Relaxed surfaces of Mg3Zn7Li10N10 (Pmn21)

Miller indices refer to the conventional cell with roughly a = 3.5 Å, b = 34.7 Å, c = 4.9 Å. A slab's termination, or an adsorbate's site, needn't be the most stable one. Unless it was free, the lattice is the bulk crystal's, which may come from another functional.

A (010) slab (40 Li, 12 Mg, 40 N and 28 Zn atoms), relaxed in r2SCAN with the first 90 atoms held:
120
Lattice="3.4548 0 0 0 9.7923 0 0 0 49.0243" pbc="T T F"
Li 1.727 1.2 12.305
Zn 1.727 3.648 12.304
N 0 4.871 12.304
Li 1.727 6.096 12.305
Zn 1.727 8.545 12.304
N 0 9.767 12.304
Zn 0 1.2 14.02
N 1.727 2.423 14.019
Li 0 3.649 14.019
Zn 0 6.097 14.02
N 1.727 7.319 14.019
Li 0 8.546 14.019
Li 1.727 1.197 15.737
Zn 1.727 3.641 15.735
N 0 4.87 15.731
Li 1.727 6.093 15.737
Zn 1.727 8.537 15.735
N 0 9.766 15.731
Zn 0 1.206 17.445
Li 0 3.66 17.424
Zn 0 6.103 17.445
Li 0 8.556 17.424
N 1.727 2.431 17.463
N 1.727 7.327 17.463
Li 1.727 1.17 19.084
Li 1.727 6.067 19.084
Mg 1.727 3.641 19.242
N 0 4.872 19.185
Mg 1.727 8.537 19.242
N 0 9.768 19.185
Mg 0 1.233 20.864
Mg 0 6.13 20.864
N 1.727 2.452 20.985
N 1.727 7.349 20.985
Li 0 3.658 21.113
Li 0 8.554 21.113
Li 1.727 3.9 22.518
Li 1.727 8.796 22.518
N 0 0.184 22.72
N 0 5.081 22.72
Mg 1.727 1.417 22.907
Mg 1.727 6.313 22.907
Mg 0 3.865 24.402
Mg 0 8.761 24.402
N 1.727 2.633 24.59
N 1.727 7.529 24.59
Li 0 1.452 24.791
Li 0 6.348 24.791
Li 1.727 1.21 26.197
Li 1.727 6.106 26.197
N 0 0.004 26.325
N 0 4.901 26.325
Mg 1.727 3.681 26.446
Mg 1.727 8.578 26.446
Mg 0 1.192 28.067
N 1.727 2.424 28.124
Mg 0 6.089 28.067
N 1.727 7.32 28.124
Li 0 3.619 28.225
Li 0 8.515 28.225
N 0 4.879 29.846
N 0 9.775 29.846
Li 1.727 1.212 29.886
Zn 1.727 3.654 29.864
Li 1.727 6.108 29.886
Zn 1.727 8.551 29.864
Zn 0 1.193 31.575
N 1.727 2.422 31.578
Li 0 3.645 31.572
Zn 0 6.089 31.575
N 1.727 7.318 31.578
Li 0 8.541 31.572
Li 1.727 1.201 33.291
Zn 1.727 3.648 33.29
N 0 4.871 33.29
Li 1.727 6.097 33.291
Zn 1.727 8.545 33.29
N 0 9.767 33.29
Zn 0 1.2 35.005
N 1.727 2.423 35.005
Li 0 3.648 35.004
Zn 0 6.097 35.005
N 1.727 7.319 35.005
Li 0 8.544 35.004
Li 1.727 1.2 36.72
Zn 1.727 3.648 36.72
N 0 4.871 36.72
Li 1.727 6.096 36.72
Zn 1.727 8.544 36.72
N 0 9.767 36.72
Li 0 8.712 7.034
N 1.727 7.321 7.249
Zn 0 6.357 7.296
Li 1.727 1.128 8.692
N 0 4.899 8.878
Li 1.727 6.207 8.919
Zn 1.727 8.579 8.852
N 0 9.758 8.867
Zn 1.727 3.892 9.036
Zn 0 1.167 10.496
N 1.727 2.452 10.511
Li 0 3.592 10.629
Zn 0 6.114 10.633
N 1.727 7.302 10.634
Li 0 8.538 10.575
Zn 0 1.218 38.392
N 1.727 2.406 38.39
Li 0 3.642 38.449
Li 0 8.489 38.395
Zn 0 6.064 38.529
N 1.727 7.348 38.513
Zn 1.727 8.789 39.988
N 0 0.003 40.147
Li 1.727 1.311 40.106
Zn 1.727 3.683 40.171
N 0 4.862 40.158
Li 1.727 6.024 40.333
Zn 0 1.462 41.729
N 1.727 2.425 41.775
Li 0 3.817 41.99

A (010) slab (20 Li, 6 Mg, 20 N and 14 Zn atoms), relaxed in r2SCAN:
60
Lattice="3.4548 0 0 0 4.8962 0 0 0 47.3094" pbc="T T F"
Li 0 3.635 6.818
N 1.727 2.388 7.206
Zn 0 1.423 7.385
Zn 1.727 3.636 8.785
N 0 4.863 8.833
Li 1.727 1.146 8.952
Li 0 3.659 10.541
Zn 0 1.222 10.626
N 1.727 2.416 10.599
Li 1.727 1.182 12.322
Zn 1.727 3.633 12.287
N 0 4.865 12.299
Zn 0 1.198 14.025
N 1.727 2.417 14.02
Li 0 3.646 14.009
Li 1.727 1.188 15.739
Zn 1.727 3.633 15.731
N 0 4.865 15.73
Zn 0 1.201 17.446
Li 0 3.654 17.421
N 1.727 2.425 17.463
Li 1.727 1.165 19.084
Mg 1.727 3.636 19.241
N 0 4.868 19.184
Mg 0 1.229 20.864
N 1.727 2.449 20.985
Li 0 3.653 21.113
Li 1.727 3.897 22.518
N 0 0.181 22.72
Mg 1.727 1.414 22.907
Mg 0 3.862 24.402
N 1.727 2.629 24.59
Li 0 1.449 24.791
Li 1.727 1.205 26.196
N 0 0.001 26.325
Mg 1.727 3.677 26.446
Mg 0 1.188 28.068
N 1.727 2.42 28.125
Li 0 3.613 28.225
N 0 4.873 29.847
Li 1.727 1.206 29.888
Zn 1.727 3.649 29.864
Zn 0 1.185 31.579
N 1.727 2.417 31.58
Li 0 3.636 31.57
Li 1.727 1.198 33.301
Zn 1.727 3.646 33.284
N 0 4.865 33.289
Zn 0 1.185 35.023
N 1.727 2.417 35.01
Li 0 3.63 34.987
Zn 1.727 3.67 36.683
N 0 4.865 36.711
Li 1.727 1.211 36.768
Li 0 3.594 38.358
Zn 0 1.188 38.525
N 1.727 2.415 38.476
Zn 1.727 3.871 39.925
N 0 4.836 40.104
Li 1.727 1.187 40.492

A (100) slab (60 Li, 18 Mg, 60 N and 42 Zn atoms), relaxed in r2SCAN:
180
Lattice="4.8962 0 0 0 34.7042 0 0 0 22.9569" pbc="T T F"
Li 1.342 6.208 6.62
Li 1.378 30.114 6.635
Li 1.244 9.657 6.785
Li 1.244 13.074 6.786
Li 1.238 16.496 6.796
Li 1.246 19.924 6.784
Li 1.236 23.358 6.802
Li 1.202 26.747 6.857
Li 1.295 2.523 6.988
Li 4.04 33.216 6.955
N 2.612 1.047 7.239
Mg 3.578 2.837 7.199
N 2.483 4.531 7.194
N 2.459 7.937 7.184
N 2.453 11.361 7.206
N 2.456 14.784 7.211
N 2.455 18.213 7.212
N 2.454 21.637 7.212
N 2.451 25.063 7.214
N 2.473 28.517 7.182
N 2.523 32.01 7.211
Mg 1.712 33.966 7.267
Zn 3.474 6.232 7.398
Zn 3.441 9.648 7.395
Zn 3.439 13.07 7.409
Zn 3.438 16.499 7.407
Zn 3.441 19.926 7.412
Zn 3.437 23.349 7.409
Zn 3.423 26.785 7.372
Mg 3.548 30.259 7.394
Zn 1.165 7.895 8.724
Mg 3.946 0.708 8.773
N 0.03 2.699 8.809
Mg 1.206 4.476 8.791
N 4.872 9.636 8.843
Zn 1.188 11.354 8.772
Zn 1.192 14.781 8.778
Zn 1.19 18.213 8.777
Zn 1.19 21.636 8.777
Zn 1.197 25.061 8.797
N 4.878 26.781 8.827
Zn 1.214 28.522 8.765
Mg 1.24 31.821 8.82
N 0.234 33.71 8.766
Li 1.529 1.269 8.882
N 4.859 6.209 8.889
N 4.872 13.068 8.857
N 4.873 16.497 8.855
N 4.871 19.925 8.86
N 4.872 23.352 8.857
N 4.874 30.199 8.916
Li 3.662 4.53 8.952
Li 3.659 7.94 8.997
Li 3.679 11.347 8.997
Li 3.682 14.785 8.995
Li 3.681 18.211 8.999
Li 3.681 21.641 9.005
Li 3.688 25.075 8.978
Li 3.7 28.445 8.997
Li 3.665 32.255 8.969
Li 1.189 9.62 10.507
Li 1.191 13.062 10.536
Li 1.19 16.497 10.534
Li 1.188 19.925 10.538
Li 1.19 23.341 10.54
Li 1.182 26.811 10.53
Mg 1.431 33.926 10.535
N 2.693 0.886 10.616
Li 1.246 2.62 10.601
Mg 3.706 2.742 10.594
N 2.428 4.444 10.603
Li 1.191 6.255 10.56
N 2.419 7.925 10.635
N 2.423 11.349 10.627
N 2.423 14.781 10.627
N 2.423 18.21 10.631
N 2.423 21.641 10.633
N 2.42 25.068 10.625
N 2.432 28.51 10.628
Li 1.173 30.128 10.617
Mg 3.634 30.283 10.649
N 2.461 32.032 10.625
Zn 3.624 6.211 10.653
Zn 3.615 9.633 10.698
Zn 3.622 13.067 10.681
Zn 3.621 16.496 10.687
Zn 3.619 19.925 10.691
Zn 3.621 23.364 10.691
Zn 3.61 26.771 10.686
Li 3.879 33.663 10.696
Li 1.431 1.042 12.261
N 0.013 2.672 12.332
Mg 1.186 4.421 12.308
Li 3.621 4.576 12.34
N 4.88 6.194 12.329
Zn 1.162 7.933 12.271
N 4.868 9.636 12.332
Zn 1.173 11.341 12.266
N 4.871 13.064 12.324
Zn 1.171 14.78 12.266
N 4.871 16.494 12.326
Zn 1.173 18.209 12.27
N 4.871 19.923 12.329
Zn 1.174 21.637 12.276
N 4.871 23.355 12.33
Zn 1.167 25.071 12.259
N 4.867 26.779 12.322
Zn 1.176 28.493 12.304
N 0.245 33.818 12.341
Mg 3.879 0.778 12.421
Li 3.63 7.893 12.427
Li 3.638 11.363 12.417
Li 3.636 14.779 12.419
Li 3.638 18.207 12.423
Li 3.639 21.642 12.421
Li 3.638 25.084 12.45
Li 3.639 28.449 12.397
N 4.876 30.26 12.354
Mg 1.257 31.962 12.363
Li 3.694 32.084 12.356
Li 1.217 2.45 13.988
N 2.426 4.505 14.041
Li 1.252 6.259 13.96
Li 1.24 9.63 13.979
Li 1.233 13.063 13.952
Li 1.233 16.494 13.958
Li 1.234 19.919 13.962
Li 1.231 23.357 13.96
Li 1.211 26.764 13.96
Li 1.214 30.174 14.005
Mg 3.688 2.883 14.137
N 2.43 7.924 14.13
N 2.424 11.352 14.1
N 2.423 14.779 14.096
N 2.425 18.207 14.102
N 2.424 21.637 14.1
N 2.423 25.068 14.114
N 2.41 28.496 14.068
N 2.478 32.005 14.148
Li 3.977 33.435 14.075
N 2.682 0.994 14.191
Zn 3.662 6.183 14.192
Zn 3.645 9.643 14.16
Zn 3.638 13.069 14.18
Zn 3.638 16.491 14.18
Zn 3.64 19.924 14.178
Zn 3.636 23.351 14.185
Zn 3.613 26.809 14.233
Mg 3.654 30.228 14.166
Mg 1.497 33.996 14.184
Zn 0.989 11.355 15.548
Zn 0.993 14.778 15.545
Zn 0.991 21.635 15.548
Mg 1.1 4.446 15.563
Zn 0.975 7.919 15.585
Zn 0.99 18.205 15.55
Zn 0.993 25.056 15.562
Zn 1.026 28.472 15.559
Mg 4.16 0.738 15.69
N 0.075 2.695 15.746
N 0.003 9.642 15.742
N 0.006 13.067 15.745
N 0.007 16.491 15.745
N 0.007 19.92 15.746
N 0.164 33.657 15.718
N 0.025 6.187 15.775
N 0.005 23.343 15.751
N 0.011 26.767 15.773
N 0.035 30.173 15.763
Mg 1.129 31.868 15.758
Li 1.592 1.488 16.002
Li 3.743 32.181 15.969
Li 3.651 7.957 16.1
Li 3.684 11.347 16.155
Li 3.694 14.78 16.173
Li 3.687 18.208 16.161
Li 3.692 21.63 16.171
Li 3.692 25.047 16.172
Li 3.826 4.591 16.322
Li 3.79 28.496 16.337
